Relaxed surfaces of CBe2 (P63mc)

Miller indices refer to the conventional cell with roughly a = 3.0 Å, c = 10.0 Å. A slab's termination, or an adsorbate's site, needn't be the most stable one. Unless it was free, the lattice is the bulk crystal's, which may come from another functional.

A (0001) slab (8 Be and 4 C atoms), relaxed in r2SCAN with the first 6 atoms held:
12
Lattice="3.0168 0 0 -1.5084 2.6126 0 0 0 22.4651" pbc="T T F"
Be 0 0 9.293
C 1.508 0.871 10.052
Be 0 1.742 10.434
Be 1.508 0.871 12.031
C 0 0 12.786
Be 0 1.742 13.244
Be 0 1.742 6.894
C 0 0 7.415
Be 1.508 0.871 8.017
Be 0 0 14.648
C 0 1.742 15.28
Be 1.508 0.871 15.76
